Relaxed crystal structures

Ba2CaCoFe2F14 (C2/c), relaxed in r2SCAN+U:
{"group": "C2/c", "cell": {"a": 13.73, "b": 5.35, "c": 14.85, "beta": 91.01}, "sites": [["Ba", "8f", 0.1926, 0.4513, 0.1197], ["Ca", "4e", 0, 0.9415, 0.25], ["Co", "4a", 0, 0, 0], ["Fe", "8f", 0.1172, 0.4926, 0.3764], ["F", "8f", 0.0119, 0.4102, 0.6577], ["F", "8f", 0.0551, 0.0891, 0.1199], ["F", "8f", 0.0836, 0.3141, 0.4848], ["F", "8f", 0.1238, 0.2001, 0.9524], ["F", "8f", 0.1267, 0.2144, 0.2957], ["F", "8f", 0.1609, 0.2883, 0.778], ["F", "8f", 0.2497, 0.0528, 0.586]]}

FeF3 (Cmcm), relaxed in r2SCAN+U:
{"group": "Cmcm", "cell": {"a": 7.429, "b": 12.749, "c": 7.531}, "sites": [["Fe", "4b", 0, 0.5, 0], ["Fe", "8d", 0.25, 0.25, 0], ["F", "8f", 0, 0.2165, 0.9582], ["F", "16h", 0.1837, 0.395, 0.04], ["F", "4c", 0, 0.5346, 0.25], ["F", "8g", 0.2181, 0.2218, 0.25]]}

FeF3 (P4332), relaxed in r2SCAN+U:
{"group": "P4_332", "cell": {"a": 6.208}, "sites": [["Fe", "4a", 0.125, 0.125, 0.125], ["F", "12d", 0.125, 0.7062, 0.5438]]}

CoFeF6 (P-1), relaxed in r2SCAN+U:
{"group": "P-1", "cell": {"a": 7.299, "b": 7.306, "c": 7.443, "alpha": 89.53, "beta": 89.98, "gamma": 60.62}, "sites": [["Co", "1a", 0, 0, 0], ["Co", "1c", 0, 0.5, 0], ["Co", "1d", 0.5, 0, 0], ["Fe", "1b", 0, 0, 0.5], ["Fe", "1f", 0.5, 0, 0.5], ["Fe", "1g", 0, 0.5, 0.5], ["F", "2i", 0.0381, 0.0401, 0.749], ["F", "2i", 0.0643, 0.5012, 0.2459], ["F", "2i", 0.0823, 0.7057, 0.9567], ["F", "2i", 0.0821, 0.7082, 0.5477], ["F", "2i", 0.2789, 0.9259, 0.0453], ["F", "2i", 0.283, 0.2836, 0.5461], ["F", "2i", 0.2892, 0.9204, 0.4551], ["F", "2i", 0.29, 0.2756, 0.9573], ["F", "2i", 0.4954, 0.0686, 0.2489]]}

CoF4 (R-3m), relaxed in r2SCAN+U:
{"group": "R-3m", "cell": {"a": 7.207, "c": 14.588}, "sites": [["Co", "9e", 0.5, 0, 0], ["F", "18h", 0.2054, 0.7946, 0.0235], ["F", "18h", 0.5326, 0.4674, 0.1118]]}

FeF3 (I41/amd), relaxed in r2SCAN+U:
{"group": "I4_1/amd", "origin": 2, "cell": {"a": 7.57, "c": 3.862}, "sites": [["Fe", "4a", 0, 0.75, 0.125], ["F", "4b", 0, 0.25, 0.375], ["F", "8c", 0, 0, 0]]}

FeF3 (P6/mmm), relaxed in r2SCAN+U:
{"group": "P6/mmm", "cell": {"a": 7.472, "c": 3.858}, "sites": [["Fe", "3f", 0.5, 0, 0], ["F", "3g", 0.5, 0, 0.5], ["F", "6l", 0.2117, 0.4234, 0]]}

FeF3 (P6/mmm), relaxed in r2SCAN:
{"group": "P6/mmm", "cell": {"a": 7.456, "c": 3.848}, "sites": [["Fe", "3f", 0.5, 0, 0], ["F", "3g", 0.5, 0, 0.5], ["F", "6l", 0.2117, 0.4234, 0]]}

CoFeF6 (P6/m), relaxed in r2SCAN+U:
{"group": "P6/m", "cell": {"a": 7.418, "c": 7.69}, "sites": [["Co", "3f", 0.5, 0, 0], ["Fe", "3g", 0.5, 0, 0.5], ["F", "6i", 0.5, 0, 0.2495], ["F", "6j", 0.2213, 0.4248, 0], ["F", "6k", 0.2105, 0.4208, 0.5]]}

Co3FeF12 (P-1), relaxed in r2SCAN+U:
{"group": "P-1", "cell": {"a": 7.305, "b": 7.308, "c": 14.998, "alpha": 89.97, "beta": 89.46, "gamma": 60.23}, "sites": [["Co", "1a", 0, 0, 0], ["Co", "1c", 0, 0.5, 0], ["Co", "1d", 0.5, 0, 0], ["Co", "2i", 0.0009, 0.4985, 0.2492], ["Co", "2i", 0.0006, 0.999, 0.249], ["Co", "2i", 0.498, 0.002, 0.7505], ["Fe", "1b", 0, 0, 0.5], ["Fe", "1f", 0.5, 0, 0.5], ["Fe", "1g", 0, 0.5, 0.5], ["F", "2i", 0.0215, 0.4435, 0.1266], ["F", "2i", 0.0222, 0.4458, 0.6271], ["F", "2i", 0.0344, 0.0268, 0.626], ["F", "2i", 0.0379, 0.0228, 0.1256], ["F", "2i", 0.075, 0.7183, 0.0181], ["F", "2i", 0.078, 0.7186, 0.7303], ["F", "2i", 0.0802, 0.7152, 0.2309], ["F", "2i", 0.0809, 0.7094, 0.5176], ["F", "2i", 0.2808, 0.2985, 0.9856], ["F", "2i", 0.2848, 0.2944, 0.7682], ["F", "2i", 0.2866, 0.2907, 0.2664], ["F", "2i", 0.2903, 0.2911, 0.4834], ["F", "2i", 0.2915, 0.9166, 0.4784], ["F", "2i", 0.2933, 0.9152, 0.9791], ["F", "2i", 0.2967, 0.9212, 0.7714], ["F", "2i", 0.2988, 0.9189, 0.2684], ["F", "2i", 0.4354, 0.0269, 0.6253], ["F", "2i", 0.4432, 0.0205, 0.1211]]}

Co3FeF12 (P-1), relaxed in r2SCAN+U:
{"group": "P-1", "cell": {"a": 7.265, "b": 7.279, "c": 14.807, "alpha": 89.97, "beta": 89.64, "gamma": 60.71}, "sites": [["Co", "1a", 0, 0, 0], ["Co", "1c", 0, 0.5, 0], ["Co", "1d", 0.5, 0, 0], ["Co", "2i", 0.0026, 0.4995, 0.2485], ["Co", "2i", 0.0028, 0.9995, 0.2493], ["Co", "2i", 0.4978, 0.0016, 0.751], ["Fe", "1b", 0, 0, 0.5], ["Fe", "1f", 0.5, 0, 0.5], ["Fe", "1g", 0, 0.5, 0.5], ["F", "2i", 0.0317, 0.0447, 0.8772], ["F", "2i", 0.0408, 0.0423, 0.3751], ["F", "2i", 0.0635, 0.4989, 0.6287], ["F", "2i", 0.0696, 0.5004, 0.1281], ["F", "2i", 0.0773, 0.7085, 0.9748], ["F", "2i", 0.0823, 0.7073, 0.7736], ["F", "2i", 0.084, 0.7073, 0.4762], ["F", "2i", 0.0857, 0.7074, 0.2736], ["F", "2i", 0.2769, 0.2849, 0.977], ["F", "2i", 0.2782, 0.9261, 0.7289], ["F", "2i", 0.2827, 0.2842, 0.476], ["F", "2i", 0.2828, 0.9244, 0.2256], ["F", "2i", 0.2886, 0.275, 0.7736], ["F", "2i", 0.2889, 0.9172, 0.0229], ["F", "2i", 0.2892, 0.9198, 0.5242], ["F", "2i", 0.294, 0.2732, 0.2706], ["F", "2i", 0.495, 0.0706, 0.6256], ["F", "2i", 0.4986, 0.0667, 0.1213]]}
